Relaxed crystal structures

Na2Ba2In (I4/mmm), relaxed in r2SCAN:
{"group": "I4/mmm", "cell": {"a": 4.356, "c": 22.749}, "sites": [["Na", "4e", 0, 0, 0.2113], ["Ba", "4e", 0, 0, 0.4139], ["In", "2a", 0, 0, 0]]}

Na2Ba2In (P4/mbm), relaxed in r2SCAN:
{"group": "P4/mbm", "cell": {"a": 8.348, "c": 5.818}, "sites": [["Ba", "4g", 0.1958, 0.6958, 0], ["Na", "4h", 0.3645, 0.8645, 0.5], ["In", "2b", 0, 0, 0.5]]}

Ca2Ni2In (C2/c), relaxed in r2SCAN:
{"group": "C2/c", "cell": {"a": 9.667, "b": 5.674, "c": 7.803, "beta": 103.34}, "sites": [["Ca", "8f", 0.1477, 0.1403, 0.147], ["Ni", "8f", 0.1446, 0.3518, 0.5031], ["In", "4e", 0, 0.6282, 0.25]]}

Ca2Ni2In (Cmmm), relaxed in r2SCAN:
{"group": "Cmmm", "cell": {"a": 3.886, "b": 13.327, "c": 4.135}, "sites": [["Ca", "4j", 0, 0.3621, 0.5], ["Ni", "4i", 0, 0.2024, 0], ["In", "2a", 0, 0, 0]]}

Y2Ir2In (Immm), relaxed in r2SCAN:
{"group": "Immm", "cell": {"a": 4.374, "b": 5.893, "c": 8.345}, "sites": [["Y", "4i", 0, 0, 0.2946], ["Ir", "4g", 0, 0.2836, 0], ["In", "2b", 0, 0.5, 0.5]]}

Y2Ir2In (P4/mbm), relaxed in r2SCAN:
{"group": "P4/mbm", "cell": {"a": 7.381, "c": 3.939}, "sites": [["Y", "4g", 0.1767, 0.6767, 0], ["Ir", "4h", 0.3756, 0.8756, 0.5], ["In", "2b", 0, 0, 0.5]]}

Zr2Ir2In (P4/mbm), relaxed in r2SCAN:
{"group": "P4/mbm", "cell": {"a": 7.699, "c": 3.199}, "sites": [["Zr", "4g", 0.1638, 0.6638, 0], ["Ir", "4h", 0.3676, 0.8676, 0.5], ["In", "2b", 0, 0, 0.5]]}
